Relaxed surfaces of IrMgAc3 (Cmcm)

Miller indices refer to the conventional cell with roughly a = 4.3 Å, b = 14.8 Å, c = 11.6 Å. A slab's termination, or an adsorbate's site, needn't be the most stable one. Unless it was free, the lattice is the bulk crystal's, which may come from another functional.

A (130) slab (24 Ac, 8 Ir and 8 Mg atoms), relaxed in r2SCAN+rVV10 with the first 20 atoms held:
40
Lattice="9.8282 0 0 0 11.613 0 0 0 27.1287" pbc="T T F"
Mg 9.821 2.903 11.144
Ac 3.653 2.903 11.479
Ac 7.08 0.457 11.61
Ac 7.08 5.349 11.61
Ir 4.186 0 11.942
Ir 4.186 5.806 11.942
Ac 1.292 6.264 12.275
Ac 1.292 11.156 12.275
Ac 4.719 8.71 12.406
Mg 8.38 8.71 12.74
Mg 6.999 2.903 14.389
Ac 0.832 2.903 14.723
Ac 4.259 0.457 14.854
Ac 4.259 5.349 14.854
Ir 1.365 0 15.187
Ir 1.365 5.806 15.187
Ac 8.299 6.264 15.519
Ac 8.299 11.156 15.519
Ac 1.898 8.71 15.65
Mg 5.558 8.71 15.984
Mg 2.546 2.903 8.19
Ac 6.389 2.903 8.283
Ac 9.681 0.48 8.46
Ac 9.681 5.326 8.46
Ir 6.943 0.048 8.77
Ir 6.943 5.759 8.77
Ac 4.048 6.263 9.09
Ac 4.048 11.157 9.09
Ac 7.455 8.71 9.199
Mg 1.185 8.71 9.568
Mg 4.366 2.903 17.561
Ac 7.924 2.903 17.929
Ac 1.503 0.456 18.039
Ac 1.503 5.35 18.039
Ir 8.436 5.854 18.359
Ir 8.436 11.565 18.359
Ac 5.698 6.287 18.669
Ac 5.698 11.133 18.669
Ac 8.99 8.71 18.846
Mg 3.004 8.71 18.938

A (011) slab (18 Ac, 6 Ir and 6 Mg atoms), relaxed in r2SCAN+rVV10:
30
Lattice="4.2994 0 0 0 18.8382 0 0 0 28.6449" pbc="T T F"
Ac 2.15 10.704 8.343
Ac 0 14.423 8.39
Ac 0 0.439 8.696
Ir 2.15 2.079 9.723
Mg 2.15 7.186 9.809
Ir 0 11.913 9.854
Mg 2.15 16.674 10.019
Ac 0 4 10.364
Ac 2.15 13.087 11.529
Ac 0 9.467 11.674
Ac 2.15 0.997 12.361
Ac 0 16.173 12.858
Ac 2.15 6.31 13.305
Mg 0 3.437 14.107
Ir 0 8.1 14.322
Ir 2.15 17.519 14.322
Mg 0 12.762 14.538
Ac 2.15 9.889 15.34
Ac 0 0.026 15.787
Ac 2.15 15.202 16.284
Ac 0 6.732 16.971
Ac 2.15 3.113 17.116
Ac 0 12.2 18.28
Mg 2.15 18.364 18.626
Ir 0 4.287 18.791
Mg 2.15 9.014 18.836
Ir 2.15 14.12 18.922
Ac 0 15.76 19.949
Ac 0 1.777 20.255
Ac 2.15 5.496 20.302

A (010) slab (12 Ac, 4 Ir and 4 Mg atoms), relaxed in r2SCAN+rVV10 with the first 9 atoms held:
20
Lattice="4.2994 0 0 0 11.613 0 0 0 28.9105" pbc="T T F"
Ir 0 0 11.628
Ir 0 5.806 11.628
Ac 0 2.903 12.335
Ac 2.15 6.264 13.594
Ac 2.15 11.156 13.594
Mg 2.15 2.903 15.316
Mg 0 8.71 15.357
Ac 0 0.457 17.079
Ac 0 5.349 17.079
Mg 2.15 8.71 8.015
Mg 0 2.903 8.13
Ac 2.15 0.389 9.664
Ac 2.15 5.418 9.664
Ac 0 8.71 10.917
Ac 2.15 8.71 18.315
Ir 2.15 5.833 19.111
Ir 2.15 11.586 19.111
Ac 2.15 2.903 19.553
Ac 0 6.32 20.961
Ac 0 11.099 20.961

A (001) slab (12 Ac, 4 Ir and 4 Mg atoms), relaxed in r2SCAN+rVV10:
20
Lattice="7.7217 0 0 -2.3938 8.2588 0 0 0 27.413" pbc="T T F"
Ac 5.042 3.901 8.167
Mg 3.933 8.098 8.54
Ac -0.306 6.887 10.128
Ac 0.93 2.709 10.186
Ir 6.188 4.257 10.66
Ir 7.463 0.153 10.837
Ac 4.975 1.623 11.405
Ac 3.754 5.836 11.401
Mg 2.606 3.223 13.713
Ac -0.769 4.486 13.652
Mg 1.41 7.353 13.7
Ac 0.428 0.357 13.761
Ac 4.951 1.706 16.012
Ac 3.778 5.752 16.008
Ir 6.266 4.282 16.576
Ir 7.385 0.128 16.753
Ac -0.267 6.839 17.227
Ac 0.891 2.758 17.285
Mg 5.13 3.969 18.873
Ac 3.845 8.031 19.246

A (152) slab (30 Ac, 10 Ir and 10 Mg atoms), relaxed in r2SCAN+rVV10:
50
Lattice="13.0588 0 0 -5.9814 12.598 0 0 0 25.9822" pbc="T T F"
Ac -2.662 10.378 8.147
Ac 0.671 7.922 8.189
Mg 1.709 1.119 8.343
Ac 6.771 5.021 8.377
Ac -0.815 3.824 8.652
Ir 9.605 4.647 8.669
Ir 0.189 10.669 8.692
Ac 3.007 11.053 9.06
Ac 5.601 0.924 9.151
Mg 4.006 7.369 9.218
Mg 11.927 0.557 10.113
Ac 6.787 9.478 10.25
Ac 3.097 3.878 10.401
Ac -2.908 6.781 10.364
Ir 6.02 3.406 10.652
Ac 8.974 2.905 10.833
Ir -3.4 9.665 10.846
Mg 0.518 6.251 11.226
Ac -0.507 10.025 11.421
Ac -3.787 12.534 11.54
Ac 6.376 5.905 12.336
Ac 3.11 8.65 12.336
Mg 2.19 12.327 12.311
Ac -0.443 3.029 12.736
Ir 2.443 2.513 12.991
Ir 5.981 8.812 12.991
Ac 5.328 1.997 13.246
Ac -4.206 8.974 13.646
Ac 5.587 11.719 13.646
Mg 9.773 5.297 13.672
Ac 2.691 5.09 14.442
Ac -0.589 7.598 14.561
Mg -1.614 11.373 14.757
Ac 8.97 2.121 15.149
Ir 2.304 7.958 15.136
Ir 11.924 1.62 15.33
Ac 1.788 1.148 15.582
Ac 1.812 10.843 15.619
Ac 5.176 8.146 15.732
Mg 6.017 4.469 15.869
Ac -0.715 4.102 16.831
Mg 7.957 10.255 16.764
Ac 8.955 6.571 16.922
Ir 8.339 0.379 17.314
Ac 5.701 1.202 17.331
Ir -1.285 6.955 17.29
Ac 11.173 0.005 17.605
Mg 3.177 3.906 17.639
Ac 1.566 7.245 17.835
Ac -1.767 9.702 17.793

A (112) slab (24 Ac, 8 Ir and 8 Mg atoms), relaxed in r2SCAN+rVV10 with the first 16 atoms held:
40
Lattice="7.7217 0 0 2.3938 14.2502 0 0 0 29.2607" pbc="T T F"
Ac 6.432 10.605 12.237
Ac 5.846 0.087 12.788
Ac 5.235 4.225 12.767
Ac 1.29 2.845 13.129
Ac 8.4 6.984 13.108
Ac 2.486 10.716 13.659
Mg 4.778 13.621 13.794
Ir 6.525 2.339 14.63
Ir 7.722 9.464 14.63
Mg 2.944 5.306 15.467
Ac 5.235 8.212 15.602
Ac 4.038 1.832 16.132
Ac 7.043 11.944 16.153
Ac 0.093 0.452 16.494
Ac 7.203 4.591 16.473
Ac 9.011 8.323 17.024
Ir 7.659 0.057 8.107
Ac 7.714 13.111 8.839
Mg 5.409 9.986 8.978
Ac 7.13 2.379 9.421
Ac 6.43 6.611 9.55
Ac 1.788 9.413 9.799
Ac 2.551 5.268 9.962
Ac 3.651 13.111 10.249
Mg 3.565 1.734 10.529
Ir 7.759 4.711 11.193
Ir 8.895 11.827 11.256
Mg 4.123 7.734 12.053
Mg 3.554 11.21 17.236
Ir 7.736 14.232 18.008
Ir 6.521 7.09 18.069
Mg 1.772 2.985 18.745
Ac 4.007 5.869 18.816
Ac 5.241 13.62 19.502
Ac 5.907 2.253 19.623
Ac 5.846 9.605 19.607
Ac 8.856 12.318 19.997
Ac 7.882 5.869 20.213
Mg 2.237 8.822 20.269
Ir 6.443 11.784 21.158

A (043) slab (24 Ac, 8 Ir and 8 Mg atoms), relaxed in r2SCAN+rVV10 with the first 16 atoms held:
40
Lattice="4.2994 0 0 2.1497 32.1633 0 0 0 28.0112" pbc="T T F"
Ac 2.15 7.758 12.078
Ir 2.15 15.391 12.314
Ac 2.15 23.025 12.55
Mg 4.299 20.039 12.969
Ac 2.15 0.845 13.256
Ac 4.299 4.46 13.493
Ir 4.299 24.715 13.653
Ac 2.15 12.806 13.812
Ac 4.299 16.421 14.05
Mg 4.299 29.39 14.337
Ac 2.15 26.405 14.756
Ir 4.299 1.875 14.991
Ac 4.299 9.508 15.227
Mg 2.15 6.523 15.646
Ac 2.15 19.492 15.933
Ac 4.299 23.107 16.171
Ac 2.15 28.103 8.049
Ac 4.299 31.791 8.536
Mg 2.15 24.475 9.093
Ir 4.299 29.126 9.69
Ac 2.15 4.548 9.794
Mg 4.299 1.674 10.476
Ac 4.299 14.372 10.644
Ac 2.15 17.993 11.005
Ir 4.299 5.988 11.078
Ac 4.299 26.424 11.176
Ac 2.15 30.128 11.473
Mg 4.299 10.773 11.724
Ir 2.15 11.301 16.213
Ac 2.15 31.417 16.434
Ac 2.15 2.855 16.696
Mg 2.15 15.717 16.93
Ac 4.299 12.765 17.485
Ir 4.299 20.453 17.723
Ac 4.299 28.175 17.986
Mg 2.15 25.096 18.274
Ac 4.299 17.792 18.879
Ir 2.15 29.991 18.895
Ac 2.15 21.48 19.366
Ac 4.299 31.544 19.952

A (021) slab (18 Ac, 6 Ir and 6 Mg atoms), relaxed in r2SCAN+rVV10 with the first 16 atoms held:
30
Lattice="4.2994 0 0 2.1497 13.7791 0 0 0 34.7397" pbc="T T F"
Ir 4.299 3.09 12.928
Ac 4.299 11.303 14.151
Ac 2.15 4.533 14.339
Mg 4.299 7.544 14.508
Ac 4.299 1.023 15.086
Ir 2.15 11.975 16.053
Ac 2.15 9.148 17.021
Mg 2.15 2.628 17.599
Ac 4.299 5.638 17.768
Ac 4.299 12.648 17.956
Ir 2.15 7.082 19.179
Ac 4.299 1.516 20.401
Ac 4.299 8.525 20.589
Mg 2.15 11.535 20.758
Ac 2.15 5.015 21.337
Ir 2.15 2.188 22.304
Ac 2.15 7.456 8.032
Mg 2.149 3.743 8.344
Ac 4.3 10.964 9.193
Ir 4.3 8.146 9.841
Ac 4.299 5.226 10.795
Ac 2.15 1.715 11.441
Mg 2.15 12.506 11.531
Ac 2.15 8.77 11.8
Ac 4.298 13.131 23.192
Mg 4.299 6.581 23.768
Ac 2.149 9.672 24.118
Ac 4.299 2.841 24.162
Ir 4.299 11.291 25.352
Ac 2.149 12.607 26.69

A (043) slab (24 Ac, 8 Ir and 8 Mg atoms), relaxed in r2SCAN+rVV10 with the first 16 atoms held:
40
Lattice="4.2994 0 0 2.1497 32.1633 0 0 0 28.0112" pbc="T T F"
Ac 2.15 7.758 12.078
Ir 2.15 15.391 12.314
Ac 2.15 23.025 12.55
Mg 4.299 20.039 12.969
Ac 2.15 0.845 13.256
Ac 4.299 4.46 13.493
Ir 4.299 24.715 13.653
Ac 2.15 12.806 13.812
Ac 4.299 16.421 14.05
Mg 4.299 29.39 14.337
Ac 2.15 26.405 14.756
Ir 4.299 1.875 14.991
Ac 4.299 9.508 15.227
Mg 2.15 6.523 15.646
Ac 2.15 19.492 15.933
Ac 4.299 23.107 16.171
Ac 2.15 28.266 7.991
Ac 4.299 31.897 8.533
Ir 4.299 29.182 9.646
Ac 2.15 4.549 9.789
Mg 4.299 1.72 10.508
Ac 4.299 14.366 10.644
Ac 2.15 17.99 11.005
Ir 4.299 5.983 11.092
Ac 4.299 26.599 11.325
Ac 2.15 30.09 11.479
Mg 4.299 10.771 11.72
Ir 2.15 11.301 16.212
Ac 2.15 31.361 16.304
Ac 2.15 2.883 16.733
Mg 2.15 15.738 16.937
Ac 4.299 12.77 17.479
Ir 4.299 20.469 17.728
Ac 4.299 28.354 17.941
Mg 2.15 25.182 18.268
Ac 4.299 17.814 18.89
Ir 2.15 30.289 19.051
Mg 4.299 0.865 19.283
Ac 2.15 21.517 19.355
Ac 4.299 30.724 20.881

A (110) slab (18 Ac, 6 Ir and 6 Mg atoms), relaxed in r2SCAN+rVV10:
30
Lattice="7.7217 0 0 0 11.613 0 0 0 27.0937" pbc="T T F"
Ac 1.34 0.523 8.215
Ac 1.34 5.283 8.215
Mg 2.804 8.71 8.912
Ac 5.791 2.903 9.072
Ir 6.592 0.103 9.343
Ir 6.592 5.704 9.343
Ac 6.962 8.71 9.368
Mg 2.413 2.903 10.613
Ac 4.129 6.15 10.937
Ac 4.129 11.269 10.937
Ac 0.11 0.43 11.975
Ac 0.11 5.376 11.975
Mg 1.733 8.71 12.203
Ir 5.328 0 13.547
Ac 4.706 2.903 13.505
Ir 5.328 5.806 13.547
Ac 5.95 8.71 13.589
Mg 1.201 2.903 14.891
Ac 2.824 6.237 15.119
Ac 2.824 11.183 15.119
Ac 6.527 0.344 16.156
Ac 6.527 5.463 16.156
Mg 0.521 8.71 16.481
Ac 3.693 2.903 17.726
Ir 4.063 5.909 17.75
Ir 4.063 11.51 17.75
Ac 4.864 8.71 18.021
Mg 0.13 2.903 18.182
Ac 1.594 6.33 18.879
Ac 1.594 11.09 18.879

A (010) slab (12 Ac, 4 Ir and 4 Mg atoms), relaxed in r2SCAN+rVV10:
20
Lattice="4.2994 0 0 0 11.613 0 0 0 30.5927" pbc="T T F"
Mg 0 8.71 8.025
Ac 0 0.458 9.686
Ac 0 5.348 9.686
Ac 2.15 8.71 10.867
Ir 2.15 0.028 11.588
Ir 2.15 5.778 11.588
Ac 2.15 2.903 12.352
Ac 0 6.25 13.593
Ac 0 11.169 13.593
Mg 0 2.903 15.329
Mg 2.15 8.71 15.264
Ac 2.15 0.444 17
Ac 2.15 5.363 17
Ac 0 8.71 18.24
Ir 0 5.835 19.005
Ir 0 11.585 19.005
Ac 0 2.903 19.726
Ac 2.15 6.265 20.907
Ac 2.15 11.155 20.907
Mg 2.15 2.903 22.567

A (132) slab (36 Ac, 12 Ir and 12 Mg atoms), relaxed in r2SCAN+rVV10:
60
Lattice="9.8282 0 0 -4.186 13.3028 0 0 0 31.984" pbc="T T F"
Ac 0.493 7.415 8.142
Mg 4.043 7.265 8.385
Ac -0.014 3.04 8.595
Ac 2.771 10.667 8.775
Ir 7.234 3.686 9.046
Ir 0.03 10.074 9.012
Ac -2.89 9.594 9.166
Ac 4.291 3.738 9.276
Ac -0.621 12.863 9.937
Mg 5.47 12.865 10.094
Mg 1.63 5.575 10.879
Ac 7.742 5.738 10.882
Ac 7.022 1.745 11.171
Ir 4.12 1.91 11.596
Ac 4.263 8.036 11.747
Ir -2.633 8.518 11.837
Ac 0.284 9.181 11.761
Mg 3.184 11.576 12.166
Ac 1.267 2.114 12.337
Ac -3.088 11.215 12.993
Ac 4.561 4.251 13.444
Ac 4.42 0.08 13.98
Mg 8.125 3.908 14.059
Ir 4.04 7.011 14.502
Ac 6.97 7.413 14.529
Ir 1.555 0.317 14.7
Ac 1.187 6.322 14.695
Ac 8.439 0.487 14.929
Ac 3.478 9.768 15.474
Mg -0.32 9.754 15.579
Mg 5.871 2.609 16.405
Ac 2.073 2.595 16.51
Ac -2.888 11.876 17.055
Ac 4.364 6.041 17.289
Ir 3.996 12.046 17.284
Ac -1.419 4.95 17.455
Ir 1.511 5.352 17.482
Mg -2.575 8.455 17.925
Ac 1.13 12.283 18.004
Ac 0.99 8.112 18.54
Ac 8.639 1.148 18.991
Ac 4.284 10.249 19.647
Mg 2.367 0.787 19.818
Ir 8.183 3.845 20.147
Ac 5.266 3.182 20.223
Ac 1.288 4.327 20.237
Ir 1.431 10.454 20.388
Ac -1.471 10.619 20.813
Ac 7.637 6.625 21.102
Mg 3.92 6.788 21.105
Mg 5.723 12.801 21.89
Ac 1.986 12.803 22.047
Ac 1.259 8.626 22.708
Ac 8.441 2.77 22.818
Ir -1.683 8.677 22.938
Ir 5.521 2.289 22.972
Ac 2.78 1.697 23.209
Ac 5.565 9.324 23.389
Mg 1.508 5.098 23.599
Ac 5.057 4.948 23.842
